Relaxed point defects in Cd3B2O6 (Pnnm)

Each is one defect in a periodic cell, named by the atoms that it adds and removes. Nearby atoms may have rearranged, and its site needn't be the most stable one. Unless it was free, the lattice is the bulk crystal's, which may come from another functional.

B in place of one O atom (B17Cd24O47, charge -3), loosely relaxed in r2SCAN:
88
Lattice="-5.9948 0 9.0329 -5.9948 0 -9.0329 -5.9948 -9.5771 0" pbc="T T T"
Cd -12.018 -9.516 -8.898
O -7.349 -3.218 -7.86
B -10.613 -6.385 -7.695
Cd -9.053 -4.689 -7.42
Cd -12.199 -7.157 -6.323
Cd -6.038 -2.434 -6.205
Cd -9.376 -6.914 -5.689
O -7.518 -5.564 -5.675
O -7.669 -0.852 -5.723
O -9.941 -9.016 -5.483
O -10.234 -3.829 -5.475
O -13.088 -8.378 -4.592
B -7.421 -0.132 -4.56
B -7.372 -4.932 -4.46
O -7.06 -3.569 -4.452
B -10.503 -9.552 -4.364
Cd -8.959 -2.336 -4.423
O -4.965 -1.293 -4.443
B -10.49 -4.52 -4.286
O -10.817 -5.827 -4.247
O -7.658 -0.8 -3.355
O -7.588 -5.581 -3.279
O -10.531 -8.864 -3.185
O -10.269 -3.776 -3.12
Cd -11.911 -7.169 -2.828
Cd -5.977 -2.48 -2.753
Cd -8.989 -9.496 -1.751
Cd -9.013 -0.03 -1.754
Cd -8.919 -4.837 -1.691
O -13.295 -8.072 -1.26
O -7.321 -8.028 -1.177
O -10.668 -6.302 -1.15
O -4.713 -1.446 -1.238
O -10.74 -1.513 -1.15
O -7.139 -3.354 -1.008
O -3.848 -3.401 -0.178
O -16.007 -8.535 -0.098
B -13.483 -7.349 -0.082
B -16.335 -7.165 -0.119
O -13.729 -6.014 -0.109
Cd -11.951 -4.729 -0.055
B -4.403 -2.183 -0.103
O -7.927 -1.278 -0.064
Cd -6.032 -0.011 -0.114
O -10.143 -8.346 -0.004
B -7.683 -7.369 -0.005
B -10.46 -7.01 0.021
O -8.054 -6.055 0.012
O -10.057 -3.53 -0.001
B -10.467 -2.217 0.009
O -1.929 -1.203 -0.035
B -7.559 -2.596 0.072
Cd -5.981 -4.844 0.498
O -13.276 -8.056 1.107
O -4.749 -1.584 1.118
O -7.566 -8.112 1.159
O -10.72 -6.331 1.208
O -10.719 -1.556 1.212
O -7.498 -3.183 1.328
Cd -9.055 -4.836 1.716
Cd -8.949 -0.058 1.661
Cd -3.1 -0.077 1.689
Cd -12.014 -7.192 2.813
Cd -5.948 -2.473 2.829
O -10.293 -8.721 3.32
O -10.347 -3.929 3.304
O -7.564 -0.877 3.27
O -7.838 -5.622 3.436
Cd -8.981 -2.37 4.366
B -7.417 -0.121 4.444
B -10.584 -9.411 4.483
O -12.983 -8.417 4.461
O -10.873 -5.951 4.509
B -10.519 -4.63 4.499
O -4.928 -1.163 4.491
B -7.465 -4.942 4.586
O -7.085 -3.622 4.557
Cd -9.009 -7.192 4.71
O -7.748 -0.818 5.621
O -10.338 -8.746 5.677
O -10.215 -3.939 5.659
O -7.627 -5.642 5.773
Cd -12.061 -7.182 6.198
Cd -6.046 -2.299 6.221
Cd -9.024 -4.852 7.358
O -10.461 -6.578 7.662
O -7.269 -3.222 7.836
B -7.592 -2.542 9.002

B in place of one O atom (B17Cd24O47, charge +2, atomic moments summing to 0.7 μB), loosely relaxed in r2SCAN:
88
Lattice="-5.9948 0 9.0329 -5.9948 0 -9.0329 -5.9948 -9.5771 0" pbc="T T T"
Cd -11.934 -9.53 -8.91
O -7.31 -3.26 -7.882
Cd -8.97 -4.716 -7.323
Cd -12.022 -7.175 -6.183
Cd -6.03 -2.494 -6.191
O -7.626 -5.686 -5.761
O -10.255 -8.75 -5.738
O -10.265 -3.93 -5.701
O -7.64 -0.865 -5.714
Cd -8.973 -7.215 -4.592
B -7.419 -5.002 -4.552
O -4.834 -1.196 -4.565
B -10.507 -9.436 -4.537
O -13.015 -8.43 -4.5
O -10.879 -5.961 -4.55
B -10.524 -4.634 -4.522
O -7.065 -3.677 -4.522
Cd -8.952 -2.417 -4.531
B -7.368 -0.18 -4.54
O -10.263 -8.741 -3.358
O -7.7 -5.701 -3.384
O -7.577 -0.9 -3.358
O -10.283 -3.946 -3.339
Cd -11.915 -7.169 -2.852
Cd -5.948 -2.425 -2.841
Cd -8.944 -0.226 -1.801
Cd -8.925 -9.541 -1.695
Cd -8.976 -4.832 -1.741
O -13.245 -8.058 -1.154
O -10.676 -6.345 -1.193
O -4.785 -6.17 -1.226
O -7.355 -3.152 -1.194
O -4.607 -1.555 -1.234
O -10.68 -1.523 -1.17
O -7.245 -8.019 -1.129
B -13.822 -7.304 -0.198
Cd -5.951 -0.056 -0.179
O -13.919 -5.982 -0.054
Cd -11.997 -4.774 -0.094
O -10.06 -3.602 -0.069
O -10.111 -8.372 0.004
B -7.553 -7.319 0.037
B -10.498 -7.053 -0.015
B -4.572 -6.727 -0.03
O -7.948 -6.001 0.02
Cd -6.102 -4.633 -0.012
O -4.073 -3.553 0.004
B -13.526 -2.515 -0.005
B -7.605 -2.496 0.001
B -10.475 -2.303 -0.039
B -4.409 -2.225 -0.025
O -1.871 -1.185 0.026
O -7.924 -1.145 0.018
B -15.815 -8.141 0.484
O -14.522 -8.116 0.834
O -4.714 -1.517 1.137
O -7.331 -8.008 1.225
O -10.842 -6.375 1.157
O -4.837 -6.142 1.176
O -7.415 -3.166 1.199
O -10.79 -1.684 1.171
Cd -9.027 -4.83 1.713
Cd -2.999 -0.006 1.721
Cd -9.075 -0.618 1.959
Cd -5.921 -2.444 2.803
Cd -11.86 -7.145 2.913
O -10.267 -3.948 3.339
O -10.221 -8.701 3.406
O -7.69 -5.641 3.367
O -7.497 -0.893 3.356
O -12.988 -8.396 4.464
B -7.411 -4.944 4.538
B -10.514 -4.627 4.522
O -7.039 -3.62 4.522
B -7.326 -0.152 4.52
B -10.476 -9.411 4.576
Cd -8.933 -7.176 4.609
O -10.863 -5.953 4.572
O -4.837 -1.155 4.56
Cd -8.927 -2.407 4.666
O -7.635 -5.625 5.741
O -10.287 -3.91 5.698
O -7.617 -0.801 5.707
O -10.24 -8.72 5.781
Cd -12.008 -7.2 6.215
Cd -5.949 -2.391 6.204
Cd -8.977 -4.663 7.305
O -7.293 -3.185 7.826

B in place of one O atom (B17Cd24O47, charge +4, atomic moments summing to 0.6 μB), relaxed in r2SCAN:
88
Lattice="-5.9948 0 9.0329 -5.9948 0 -9.0329 -5.9948 -9.5771 0" pbc="T T T"
Cd -8.929 -4.519 -7.23
Cd -6.042 -2.408 -6.29
O -10.001 -8.515 -6.057
O -7.69 -5.617 -5.712
O -10.301 -3.87 -5.673
O -7.621 -0.825 -5.71
O -4.498 -1.068 -5.062
B -10.275 -9.338 -4.856
O -12.939 -8.354 -4.605
O -10.896 -5.943 -4.581
B -7.381 -4.892 -4.555
O -7.051 -3.56 -4.59
B -7.277 -0.115 -4.57
B -10.529 -4.615 -4.51
Cd -8.928 -2.349 -4.504
Cd -8.898 -7.029 -4.264
O -10.169 -8.708 -3.658
O -7.554 -5.528 -3.328
O -10.246 -3.959 -3.322
O -7.387 -0.797 -3.348
Cd -11.987 -7.214 -2.909
Cd -6.046 -2.522 -2.758
Cd -8.896 -0.225 -1.843
Cd -9.012 -9.508 -1.719
Cd -8.937 -4.79 -1.699
O -10.731 -6.383 -1.297
O -4.588 -1.617 -1.265
O -10.729 -1.406 -1.257
O -7.36 -7.951 -1.181
O -4.839 -6.228 -1.051
O -7.181 -3.364 -1.043
O -13.206 -8.08 -0.841
Cd -11.984 -4.75 -0.297
B -16.043 -6.793 -0.159
B -10.621 -7.089 -0.096
O -14.681 -6.376 -0.062
O -10.112 -3.479 -0.115
B -4.392 -2.288 -0.051
B -10.511 -2.171 -0.118
O -7.933 -1.252 -0.086
Cd -6.085 -9.499 -0.046
O -10.152 -8.376 -0.036
B -7.641 -7.295 0.016
O -4.058 -3.628 -0.004
B -7.574 -2.588 0.011
O -1.945 -1.242 -0.012
Cd -5.96 -0.152 -0.041
B -13.908 -7.552 0.142
O -8.07 -5.985 0.052
Cd -6.06 -4.82 0.418
O -16.39 -7.828 0.735
O -11.093 -6.401 1.028
O -13.231 -3.311 1.054
O -4.683 -1.59 1.123
O -10.804 -1.482 1.065
O -7.357 -7.993 1.19
O -7.528 -3.138 1.303
O -14.154 -8.144 1.412
Cd -9.003 -9.576 1.717
Cd -9.179 -4.894 1.683
B -15.491 -8.2 1.763
Cd -8.929 -1.483 2.106
Cd -6.154 -6.894 2.733
Cd -11.96 -7.18 2.893
Cd -5.895 -2.375 2.866
O -10.309 -3.867 3.248
O -10.242 -8.68 3.389
O -7.818 -5.541 3.415
O -7.376 -0.758 3.362
B -10.552 -4.566 4.413
Cd -8.955 -7.147 4.541
O -10.882 -5.894 4.477
B -10.443 -9.365 4.582
O -12.985 -8.304 4.564
B -7.482 -4.879 4.593
O -7.089 -3.564 4.573
O -4.771 -1.119 4.604
B -7.301 -0.068 4.553
Cd -8.931 -2.333 4.998
O -10.356 -3.864 5.62
O -7.609 -0.734 5.741
O -10.171 -8.653 5.775
O -7.67 -5.606 5.782
Cd -11.953 -7.12 6.244
Cd -5.93 -2.377 6.174
Cd -9.091 -4.656 7.245
O -7.349 -3.23 7.748
B -7.559 -2.55 8.956

B in place of one O atom (B17Cd24O47, charge -2, atomic moments summing to 0.7 μB), loosely relaxed in r2SCAN:
88
Lattice="-5.9948 0 9.0329 -5.9948 0 -9.0329 -5.9948 -9.5771 0" pbc="T T T"
Cd -12.007 -9.534 -8.922
O -7.317 -3.219 -7.866
B -10.489 -6.434 -7.628
Cd -8.934 -4.747 -7.347
Cd -12.178 -7.014 -6.277
Cd -6.017 -2.405 -6.194
O -7.452 -5.536 -5.705
O -7.674 -0.843 -5.728
O -10.159 -8.962 -5.613
Cd -9.238 -6.967 -5.547
O -10.24 -3.852 -5.545
O -13.084 -8.363 -4.6
B -7.426 -0.118 -4.567
B -7.356 -4.915 -4.476
O -7.061 -3.555 -4.453
B -10.544 -9.517 -4.421
B -10.511 -4.544 -4.356
Cd -8.971 -2.344 -4.45
O -4.962 -1.271 -4.44
O -10.868 -5.853 -4.327
O -7.67 -0.789 -3.364
O -7.631 -5.599 -3.328
O -10.458 -8.818 -3.249
O -10.286 -3.813 -3.185
Cd -11.912 -7.178 -2.833
Cd -5.98 -2.457 -2.755
Cd -9.003 -9.518 -1.747
Cd -8.929 -4.838 -1.719
Cd -9.005 -0.048 -1.744
O -13.288 -8.081 -1.251
O -7.315 -8.048 -1.172
O -10.654 -6.317 -1.168
O -10.731 -1.528 -1.162
O -4.667 -1.527 -1.194
O -7.161 -3.377 -1.057
O -16.031 -8.481 -0.124
B -13.476 -7.354 -0.075
B -16.324 -7.112 -0.117
O -13.733 -6.015 -0.108
Cd -11.947 -4.739 -0.096
Cd -6.011 -0.029 -0.101
O -10.119 -8.353 -0.003
B -7.646 -7.38 0.002
B -10.443 -7.017 0.008
O -8.019 -6.062 0.007
O -4.077 -3.554 -0.039
O -10.047 -3.542 -0.009
B -10.449 -2.227 0.002
B -4.452 -2.244 -0.024
O -7.902 -1.306 -0.049
O -1.941 -1.206 -0.018
B -7.525 -2.63 0.051
Cd -5.979 -4.944 0.388
O -13.266 -8.055 1.116
O -7.48 -8.096 1.179
O -10.699 -6.326 1.187
O -10.699 -1.555 1.196
O -4.736 -1.571 1.166
O -7.395 -3.252 1.288
Cd -8.958 -0.045 1.64
Cd -9.048 -4.814 1.717
Cd -3.075 -0.043 1.702
Cd -11.964 -7.193 2.806
Cd -5.969 -2.443 2.84
O -10.287 -8.712 3.345
O -10.343 -3.927 3.317
O -7.634 -0.865 3.279
O -7.863 -5.602 3.458
O -13.111 -8.369 4.427
Cd -8.99 -2.371 4.428
B -7.464 -0.103 4.446
B -10.581 -9.409 4.504
O -10.874 -5.952 4.526
B -10.52 -4.63 4.51
O -4.937 -1.157 4.501
B -7.475 -4.926 4.608
O -7.082 -3.61 4.567
Cd -9.01 -7.185 4.747
O -7.726 -0.799 5.636
O -10.372 -8.739 5.703
O -10.22 -3.934 5.673
O -7.628 -5.627 5.794
Cd -12.093 -7.181 6.186
Cd -6.041 -2.315 6.221
Cd -9.029 -4.808 7.373
O -10.561 -6.461 7.714
O -7.324 -3.218 7.836
B -7.571 -2.528 9.014
